Relaxed surfaces of RhSc7Bi8Sr16O48 (P-1)

Miller indices refer to the conventional cell with roughly a = 11.5 Å, b = 11.6 Å, c = 8.2 Å, alpha = 90.0°, beta = 90.0°, gamma = 90.0°. A slab's termination, or an adsorbate's site, needn't be the most stable one. Unless it was free, the lattice is the bulk crystal's, which may come from another functional.

A (11-1) slab (16 Bi, 96 O, 2 Rh, 14 Sc and 32 Sr atoms), relaxed in r2SCAN with the first 64 atoms held:
160
Lattice="14.1692 0 0 4.7532 13.4306 0 0 0 27.0476" pbc="T T F"
O 3.552 5 11.845
O 13.008 11.714 11.831
Sr 3.475 0.183 12.142
Sr 1.244 3.495 12.141
O 12.642 1.398 12.248
Sr 12.979 6.861 12.197
Sr 10.689 10.203 12.157
Bi 4.735 3.331 12.274
Sc 11.819 3.331 12.274
O 10.997 5.264 12.3
Sc 2.386 6.693 12.276
Bi 9.463 6.69 12.292
O 7.935 8.119 12.255
Sc 7.111 10.046 12.274
Bi 14.196 10.046 12.274
O 6.288 11.974 12.294
Bi 4.759 13.402 12.256
Sc 11.837 13.399 12.272
Sr 8.226 3.167 12.408
Sr 5.995 6.479 12.406
Sr 3.534 9.889 12.391
Sr 15.413 13.231 12.351
O 5.918 1.662 12.703
O 15.384 8.378 12.717
O 3.925 7.483 13.448
O 8.614 0.784 13.459
O 3.2 2.607 13.494
O 8.252 5.397 13.485
O 12.661 9.315 13.502
O 17.734 12.19 13.485
O 13.357 3.95 13.552
O 8.65 10.649 13.563
O 5.539 4.433 13.923
O 15.028 11.097 13.881
O 11.024 12.437 13.947
O 0.841 0.846 13.964
O 10.648 2.861 13.95
O 15.724 5.742 13.951
O 10.296 7.551 14.003
O 5.948 9.564 13.957
O 13.002 6.668 14.728
O 8.289 13.378 14.708
Sr 10.673 5.144 15.044
Sr 5.973 11.867 15.043
Sr 12.968 1.815 15.084
O 7.833 3.057 15.15
Sr 8.272 8.539 15.102
O 17.392 9.776 15.144
O 10.982 0.216 15.189
Sr 5.932 1.454 15.231
Sc 2.371 1.636 15.159
Bi 9.45 1.654 15.17
Rh 7.102 4.996 15.167
Bi 14.187 4.996 15.167
O 6.371 6.935 15.184
Sr 15.406 8.178 15.249
Bi 4.754 8.339 15.163
Sc 11.833 8.357 15.174
Bi 9.479 11.712 15.167
Sc 16.563 11.712 15.167
Sr 3.531 4.848 15.289
Sr 12.985 11.556 15.29
O 1.202 3.324 15.606
O 10.668 10.045 15.625
O 3.349 2.209 8.144
O 15.567 6.055 8.238
O 10.789 12.885 8.199
O 11.015 2.601 8.324
O 6.229 9.286 8.278
O 5.569 4.147 8.379
O 0.876 0.662 8.478
O 10.182 7.334 8.474
O 14.896 10.719 8.472
Sr 5.78 1.842 8.961
O 8.289 3.376 9.016
O 17.653 10.006 9.017
Sr 3.456 4.741 9.161
Sr 15.344 8.454 9.162
Rh 2.224 1.511 9.331
Sr 10.595 5.018 9.279
O 12.763 6.525 9.319
Sr 12.956 11.803 9.293
Bi 9.544 1.79 9.435
Sc 6.926 4.879 9.443
Bi 14.244 5.095 9.405
Sc 11.546 8.238 9.392
Bi 4.815 8.46 9.446
O 10.936 10.235 9.433
Sc 16.326 11.543 9.4
Sr 5.911 11.58 9.395
Bi 9.555 11.831 9.391
Sr 12.961 1.565 9.497
O 1.329 3.368 9.538
Sr 8.199 8.193 9.452
O 7.83 13.144 9.579
O 15.392 13.427 9.626
O 6.002 6.764 9.741
O 7.914 0.837 10.346
O 12.861 3.889 10.44
O 3.211 7.574 10.435
O 8.229 10.54 10.425
O 18.089 12.624 10.478
O 3.899 2.285 10.647
O 8.603 5.84 10.586
O 13.381 9.018 10.641
O 1.312 1.241 11.15
O 5.554 9.432 11.086
O 10.271 2.567 11.166
O 6.299 4.129 11.186
O 15.008 5.838 11.155
O 10.751 7.914 11.211
O 15.78 10.89 11.205
O 10.299 12.558 11.157
O 8.16 0.42 16.222
O 3.519 7.1 16.246
O 3.886 2.451 16.267
O 12.603 4.229 16.277
O 8.688 5.668 16.267
O 7.916 10.878 16.264
O 18.119 12.441 16.284
O 13.272 9.107 16.495
O 15.045 5.95 16.798
O 10.229 12.743 16.821
O 10.345 2.51 16.882
O 5.889 4.616 16.881
O 5.631 9.211 16.872
O 15.373 11.23 16.907
O 1.483 0.779 17.03
O 10.964 7.56 17.152
O 12.977 1.617 17.822
O 8.257 8.325 17.823
Sr 6.005 6.853 17.944
O 15.675 8.447 17.937
Sc 7.344 0.098 18.043
Sr 10.692 0.143 17.959
O 6.208 1.893 18.03
Bi 4.641 3.226 18.003
Sc 12.02 3.482 18.045
O 3.279 4.809 18.024
Bi 9.341 6.53 18.012
Sr 10.597 10.119 18.032
Sc 7.286 10.196 18.039
O 12.569 11.572 18
Bi 18.81 13.248 18.006
Sr 1.248 3.261 18.13
Sr 8.292 3.314 18.079
Sr 13.063 6.467 18.074
Sc 2.69 6.835 18.062
Sr 3.591 9.988 18.113
Bi 14.2 10.041 18.157
Sr 8.262 13.271 18.275
O 10.743 5.061 18.43
O 5.994 11.751 18.436
O 8.729 1.008 18.952
O 13.46 4.321 18.972
O 4.062 7.735 18.989
O 8.696 11.02 19.015
O 7.92 5.668 19.131
O 17.372 12.398 19.118
O 3.391 2.165 19.18

A (-111) slab (16 Bi, 96 O, 2 Rh, 14 Sc and 32 Sr atoms), relaxed in r2SCAN with the first 63 atoms held:
160
Lattice="14.1692 0 0 -4.7163 13.4047 0 0 0 27.0684" pbc="T T F"
O 8.275 1.775 11.847
O -1.16 8.466 11.84
Sr 5.95 3.282 12.153
Sr 8.244 6.584 12.206
Sr -3.48 9.973 12.17
Sr -1.182 13.304 12.204
Bi 0.027 0.08 12.28
Sc 7.111 0.08 12.28
O 1.562 1.509 12.292
Sc 2.389 3.436 12.274
Bi 9.468 3.436 12.295
O 3.218 5.363 12.271
Sc -2.331 6.782 12.28
Bi 4.753 6.782 12.28
O 6.288 8.201 12.29
Bi 0.038 10.129 12.266
Sc 7.117 10.128 12.287
O 7.944 12.055 12.269
Sr 10.689 0.26 12.357
Sr -1.183 3.591 12.391
Sr 1.262 6.98 12.354
Sr 3.556 10.282 12.407
O 10.666 5.098 12.721
O 1.232 11.789 12.714
O 13.008 1.304 13.497
O 7.852 4.162 13.496
O -0.793 5.992 13.461
O 3.57 7.995 13.504
O -1.494 10.871 13.497
O 3.934 12.677 13.452
O 3.927 2.832 13.561
O 8.647 9.496 13.572
O 10.297 2.387 13.9
O 0.874 9.091 13.88
O 6.288 1.036 13.954
O 1.221 3.903 13.957
O 11.016 7.736 13.962
O 5.952 10.592 13.972
O -3.857 12.628 13.999
O 5.557 5.916 14.064
O 3.565 0.117 14.742
O 8.271 6.78 14.675
Sr 1.244 1.621 15.068
O 12.668 3.701 15.149
Sr 3.55 4.946 15.113
Sr 6.013 8.258 15.064
Sr 8.268 11.643 15.107
Bi 4.759 1.79 15.168
Sc 11.837 1.775 15.173
Bi 0.036 5.126 15.179
Rh 7.121 5.126 15.179
Sr 10.691 5.307 15.245
O 1.573 6.552 15.208
Sc 2.404 8.478 15.184
Bi 9.482 8.463 15.189
O 3.217 10.41 15.169
Sc -2.322 11.829 15.179
Bi 4.762 11.829 15.179
O 6.308 13.248 15.189
Sr 8.228 1.995 15.293
Sr -1.172 8.632 15.289
Sr 1.256 12.014 15.25
O -3.493 10.135 15.615
O 3.146 7.623 8.129
O 6.094 0.592 8.246
O 1.507 4.191 8.262
O 5.524 5.919 8.339
O 10.779 7.318 8.264
O 6.209 10.776 8.3
O 10.193 2.74 8.462
O 0.82 9.359 8.481
O -3.991 12.855 8.474
Sr 5.534 8.292 8.765
O 3.356 10.229 8.933
O 12.935 3.454 9.032
Sr 10.628 4.983 9.171
Sr 1.259 11.699 9.234
Sr 8.268 1.665 9.295
Sr 1.169 1.759 9.296
Sr 3.454 5.38 9.319
O 7.92 7.077 9.31
Rh 2.197 8.532 9.335
O 3.3 0.28 9.363
Bi 4.855 1.659 9.417
Sc 11.61 1.92 9.416
Bi 0.084 4.995 9.42
Sc 6.872 5.212 9.411
Sr -1.256 8.346 9.361
Bi 9.521 8.381 9.429
O -3.214 9.953 9.39
Sc -2.619 11.951 9.379
O 6.286 3.198 9.498
Bi 4.829 11.64 9.468
Sr 8.193 11.984 9.456
O 10.64 0.035 9.582
O 0.988 6.946 9.789
O 3.523 2.949 10.388
O -1.53 5.903 10.421
O 3.254 12.654 10.415
O 8.388 9.729 10.542
O 13.308 0.924 10.564
O 8.666 4.476 10.646
O 3.875 7.696 10.585
O -0.754 11.088 10.577
O 0.847 4.176 11.117
O 1.678 9.339 11.133
O 5.568 0.875 11.173
O 11.031 2.598 11.21
O 6.001 5.55 11.181
O 10.309 7.594 11.157
O 5.565 10.955 11.209
O -3.388 12.261 11.206
O 5.971 3.483 15.685
O 8.693 4.285 16.21
O 3.178 2.57 16.268
O -1.271 6.333 16.251
O 3.941 7.794 16.337
O 7.914 9.275 16.263
O -0.778 11.001 16.282
O 3.545 13.101 16.272
O 13.287 1.136 16.564
O 5.632 0.783 16.786
O 10.31 7.472 16.837
O 0.976 4.361 16.86
O 6.411 6.085 16.925
O 5.561 10.927 16.897
O -3.114 12.824 16.94
O 1.272 9 17.051
O 10.744 2.29 17.159
O 8.128 11.846 17.726
O 3.678 5.117 17.838
Sr 6.001 13.235 17.836
O 7.989 1.98 18.046
Sr -1.023 3.551 18.011
Bi 9.348 3.589 18.046
Sr 1.336 6.639 18.015
Bi 4.713 6.937 18.011
O -1.439 8.665 18.006
Sc 7.34 10.007 18.031
Bi -0.069 10.253 18.047
Sc 2.605 3.269 18.079
O 10.897 4.961 18.13
Sc -2.063 6.677 18.067
Sr -3.47 10.206 18.138
O 1.443 11.687 18.105
Sc 2.699 13.392 18.073
Bi 0.084 0.18 18.173
Sr 3.712 0.166 18.2
Sr 5.947 3.529 18.164
Sr 3.573 10.149 18.163
Sr 8.331 6.966 18.298
O 1.038 2.122 18.514
O 6.096 8.371 18.51
O 4.03 2.381 18.986
O -0.668 5.798 18.968
O 8.782 9.22 19.011
O 4.068 12.483 18.984
O 3.27 7.772 19.147
O 8.084 4.624 19.212
O -1.329 11.289 19.215
